Relaxed structures: R3m ZrCl2(0001) on Pm-3m BaSnO3(100)

5 cells of ZrCl2(0001) on 3 of BaSnO3(100), with [10-10] along [011]; the film is strained by +3.2% and −0.7% in the plane and −0.4% along its normal. The learned potential PET-MAD placed the film on the substrate, for up to three pairs of terminations. DFT then relaxed up to 6 Å on each side of the interface, with the rest of the substrate held and the rest of the film rigid, and the same atoms of each slab alone.

The interface (15 Ba, 40 Cl, 45 O, 15 Sn and 20 Zr atoms), relaxed in r2SCAN+rVV10:
135
Lattice="4.1233 4.1233 0 -8.2465 4.1233 0 0 0 57.6" pbc="T T F"
O -2.065 2.06 6.637
O 2.059 2.06 6.637
O -2.065 6.183 6.637
Ba -8.245 4.122 6.761
Ba -4.122 4.122 6.761
Ba 0.001 4.122 6.761
Sn -2.063 2.059 8.676
O 0 2.06 8.698
Sn 2.06 2.059 8.676
O -6.184 4.122 8.698
O -2.061 4.122 8.698
O 2.062 4.122 8.698
O -4.123 6.183 8.698
Sn -2.063 6.183 8.676
O 0 6.183 8.698
O -2.063 2.062 10.747
O 2.061 2.062 10.747
O -2.063 6.185 10.747
Ba -4.126 4.12 10.776
Ba -0.002 4.12 10.776
Ba 4.121 4.12 10.776
O -4.123 2.062 12.81
Sn -2.062 2.062 12.81
O 0 2.062 12.81
Sn 2.062 2.062 12.81
O -6.185 4.123 12.81
O -2.062 4.123 12.81
O 2.062 4.123 12.81
O -4.123 6.185 12.81
Sn -2.062 6.185 12.81
Ba 0 0 14.872
O -2.062 2.062 14.872
O 2.062 2.062 14.872
Ba -4.123 4.123 14.872
Ba 0 4.123 14.872
O -2.062 6.185 14.872
O -4.123 2.062 16.934
Sn -2.062 2.062 16.934
O 0 2.062 16.934
Sn 2.062 2.062 16.934
O -6.185 4.123 16.934
O -2.062 4.123 16.934
O 2.062 4.123 16.934
O -4.123 6.185 16.934
Sn -2.062 6.185 16.934
Ba 0 0 18.995
O -2.062 2.062 18.995
O 2.062 2.062 18.995
Ba -4.123 4.123 18.995
Ba 0 4.123 18.995
O -2.062 6.185 18.995
O -4.122 2.064 21.06
Sn -2.061 2.064 21.051
O 0.001 2.063 21.064
Sn 2.063 2.064 21.052
O -6.183 4.125 21.065
O -2.06 4.125 21.061
O 2.063 4.126 21.063
O -4.121 6.186 21.063
Sn -2.059 6.186 21.051
O -2.065 2.069 23.117
O 2.067 2.067 23.116
O -2.054 6.182 23.117
Ba 0.003 0.004 23.164
Ba -4.121 4.128 23.165
Ba 0.004 4.126 23.165
Sn -2.056 2.064 25.135
Sn 2.066 2.066 25.137
Sn -2.06 6.191 25.135
O -4.12 2.07 25.186
O 0.005 2.067 25.163
O -6.18 4.129 25.164
O -2.053 4.127 25.187
O 2.062 4.128 25.17
O -4.119 6.186 25.168
Cl -1.178 1.284 28.187
Cl -3.645 3.751 28.186
Cl -0.343 4.572 28.185
Cl -6.124 6.217 28.169
Cl -2.81 7.038 28.186
Zr -3.09 1.838 29.876
Zr 0.206 2.665 29.871
Zr -5.553 4.301 29.87
Zr -2.256 5.127 29.876
Zr -4.737 7.604 29.865
Cl -1.171 1.27 31.566
Cl -3.645 3.749 31.574
Cl -0.345 4.572 31.575
Cl -6.121 6.219 31.562
Cl -2.824 7.046 31.566
Cl -1.752 3.164 34.594
Cl 1.547 3.989 34.594
Cl -7.525 4.814 34.594
Cl -4.226 5.638 34.594
Cl -0.927 6.463 34.594
Zr -1.191 1.25 36.294
Zr -3.665 3.724 36.294
Zr -0.366 4.548 36.294
Zr -6.139 6.198 36.294
Zr -2.84 7.022 36.294
Cl -1.752 3.163 37.993
Cl 1.547 3.987 37.993
Cl -7.525 4.812 37.993
Cl -4.226 5.636 37.993
Cl -0.927 6.461 37.993
Cl -3.126 1.79 41.044
Cl 0.172 2.615 41.044
Cl -5.6 4.264 41.044
Cl -2.302 5.089 41.044
Cl -4.776 7.562 41.044
Zr -1.74 3.174 42.744
Zr 1.558 3.999 42.744
Zr -7.513 4.823 42.744
Zr -4.214 5.648 42.744
Zr -0.916 6.473 42.744
Cl -3.126 1.788 44.443
Cl 0.172 2.613 44.443
Cl -5.601 4.262 44.443
Cl -2.302 5.087 44.443
Cl -4.776 7.561 44.443
Cl -1.222 1.22 47.467
Cl -3.696 3.694 47.467
Cl -0.397 4.519 47.467
Cl -6.17 6.168 47.467
Cl -2.871 6.993 47.467
Zr -3.137 1.778 49.165
Zr 0.162 2.603 49.165
Zr -5.611 4.252 49.165
Zr -2.312 5.077 49.165
Zr -4.786 7.551 49.165
Cl -1.224 1.215 50.867
Cl -3.698 3.689 50.867
Cl -0.4 4.513 50.867
Cl -6.172 6.162 50.867
Cl -2.874 6.987 50.867

The strained slab of R3m ZrCl2(0001) alone (40 Cl and 20 Zr atoms), relaxed in r2SCAN+rVV10:
60
Lattice="4.1233 4.1233 0 -8.2465 4.1233 0 0 0 35.84" pbc="T T F"
Cl -1.158 1.285 6.569
Cl -3.631 3.758 6.568
Cl -0.334 4.582 6.569
Cl -6.106 6.231 6.569
Cl -2.808 7.056 6.569
Zr -3.071 1.849 8.273
Zr 0.229 2.673 8.273
Zr -5.543 4.321 8.272
Zr -2.245 5.147 8.273
Zr -4.72 7.622 8.272
Cl -1.157 1.288 9.974
Cl -3.631 3.763 9.973
Cl -0.332 4.586 9.975
Cl -6.104 6.236 9.975
Cl -2.806 7.061 9.975
Cl -1.714 3.195 12.999
Cl 1.584 4.02 12.999
Cl -7.487 4.844 12.999
Cl -4.188 5.669 12.999
Cl -0.89 6.494 12.999
Zr -1.153 1.28 14.699
Zr -3.627 3.755 14.699
Zr -0.328 4.579 14.699
Zr -6.101 6.228 14.699
Zr -2.802 7.053 14.699
Cl -1.714 3.193 16.398
Cl 1.584 4.018 16.398
Cl -7.487 4.843 16.398
Cl -4.188 5.667 16.398
Cl -0.89 6.492 16.398
Cl -3.089 1.821 19.449
Cl 0.21 2.645 19.449
Cl -5.563 4.295 19.449
Cl -2.264 5.119 19.449
Cl -4.738 7.593 19.449
Zr -1.703 3.205 21.149
Zr 1.596 4.029 21.149
Zr -7.475 4.854 21.149
Zr -4.177 5.679 21.149
Zr -0.878 6.503 21.149
Cl -3.089 1.819 22.848
Cl 0.21 2.644 22.848
Cl -5.563 4.293 22.848
Cl -2.264 5.117 22.848
Cl -4.738 7.591 22.848
Cl -1.184 1.251 25.873
Cl -3.658 3.725 25.873
Cl -0.36 4.549 25.873
Cl -6.132 6.199 25.873
Cl -2.834 7.023 25.873
Zr -3.099 1.809 27.57
Zr 0.2 2.634 27.57
Zr -5.573 4.283 27.57
Zr -2.274 5.108 27.57
Zr -4.748 7.582 27.57
Cl -1.187 1.245 29.272
Cl -3.66 3.719 29.272
Cl -0.362 4.544 29.272
Cl -6.134 6.193 29.272
Cl -2.836 7.018 29.272

The interface (15 Ba, 40 Cl, 45 O, 15 Sn and 20 Zr atoms), relaxed in r2SCAN+rVV10:
135
Lattice="4.1233 4.1233 0 -8.2465 4.1233 0 0 0 57.6" pbc="T T F"
Sn -2.063 2.06 6.647
O -0.001 2.059 6.628
Sn 2.06 2.06 6.647
O -6.182 4.122 6.628
O -2.059 4.122 6.628
O 2.064 4.122 6.628
O -4.124 6.182 6.628
Sn -2.063 6.184 6.647
O -0.001 6.182 6.628
Ba -4.125 4.12 8.619
Ba -0.002 4.12 8.619
Ba -4.125 8.243 8.619
O -2.062 2.061 8.673
O 2.062 2.061 8.673
O -2.062 6.184 8.673
O -4.123 2.061 10.729
Sn -2.061 2.06 10.735
O 0.001 2.061 10.729
O -6.183 4.122 10.73
O -2.059 4.122 10.73
O 2.064 4.122 10.73
Sn -6.184 6.183 10.735
O -4.122 6.184 10.729
Sn -2.061 6.183 10.735
Ba 0 0 12.79
O -2.062 2.062 12.79
O 2.062 2.062 12.79
Ba -4.123 4.123 12.79
Ba 0 4.123 12.79
O -2.062 6.185 12.79
O -4.123 2.062 14.851
Sn -2.062 2.062 14.851
O 0 2.062 14.851
Sn 2.062 2.062 14.851
O -6.185 4.123 14.851
O -2.062 4.123 14.851
O 2.062 4.123 14.851
O -4.123 6.185 14.851
Sn -2.062 6.185 14.851
Ba 0 0 16.913
O -2.062 2.062 16.913
O 2.062 2.062 16.913
Ba -4.123 4.123 16.913
Ba 0 4.123 16.913
O -2.062 6.185 16.913
O -4.123 2.062 18.974
Sn -2.062 2.062 18.974
O 0 2.062 18.974
Sn 2.062 2.062 18.974
O -6.185 4.123 18.974
O -2.062 4.123 18.974
O 2.062 4.123 18.974
O -4.123 6.185 18.974
Sn -2.062 6.185 18.974
Ba 0.001 0.002 21.015
O -2.063 2.061 21.038
O 2.064 2.065 21.038
Ba -4.123 4.124 21.015
Ba 0 4.125 21.015
O -2.059 6.187 21.038
O -4.121 2.063 23.095
Sn -2.061 2.064 23.118
O 0.002 2.065 23.084
Sn 2.064 2.065 23.117
O -6.181 4.127 23.087
O -2.061 4.126 23.087
O 2.063 4.127 23.095
O -4.122 6.19 23.09
Sn -2.06 6.188 23.116
Ba 0.007 0.008 25.021
Ba -4.122 4.128 25.022
Ba -0.005 4.119 25.023
O -2.049 2.074 25.159
O 2.059 2.06 25.157
O -2.063 6.189 25.156
Cl 0.017 2.16 28.223
Cl -5.753 3.804 28.227
Cl -2.446 4.629 28.226
Cl 0.846 5.463 28.23
Cl -4.929 7.101 28.235
Zr -1.892 2.72 29.926
Zr 1.405 3.546 29.927
Zr -7.665 4.369 29.928
Zr -4.364 5.191 29.928
Zr -1.066 6.016 29.929
Cl 0.022 2.159 31.623
Cl -5.752 3.808 31.624
Cl -2.452 4.632 31.625
Cl 0.847 5.457 31.625
Cl -4.927 7.106 31.623
Cl -1.369 0.764 34.653
Cl -3.843 3.238 34.653
Cl -0.544 4.063 34.653
Cl -6.317 5.712 34.653
Cl -3.018 6.537 34.653
Zr 0.017 2.148 36.353
Zr -5.756 3.798 36.353
Zr -2.457 4.622 36.353
Zr 0.842 5.447 36.353
Zr -4.931 7.096 36.353
Cl -1.369 0.762 38.052
Cl -3.843 3.236 38.052
Cl -0.544 4.061 38.052
Cl -6.317 5.71 38.052
Cl -3.018 6.535 38.052
Cl -1.919 2.688 41.102
Cl 1.38 3.513 41.102
Cl -7.691 4.338 41.102
Cl -4.393 5.162 41.102
Cl -1.094 5.987 41.102
Zr -1.357 0.774 42.803
Zr -3.832 3.248 42.803
Zr -0.533 4.072 42.803
Zr -6.305 5.722 42.803
Zr -3.007 6.546 42.803
Cl -1.919 2.687 44.502
Cl 1.38 3.511 44.502
Cl -7.691 4.336 44.502
Cl -4.393 5.16 44.502
Cl -1.094 5.985 44.502
Cl -0.015 2.118 47.526
Cl -5.787 3.768 47.526
Cl -2.489 4.592 47.526
Cl 0.81 5.417 47.526
Cl -4.962 7.066 47.526
Zr -1.929 2.677 49.224
Zr 1.369 3.502 49.224
Zr -7.702 4.326 49.224
Zr -4.403 5.151 49.224
Zr -1.104 5.976 49.224
Cl -0.017 2.113 50.926
Cl -5.789 3.762 50.926
Cl -2.491 4.587 50.926
Cl 0.808 5.412 50.926
Cl -4.965 7.061 50.926
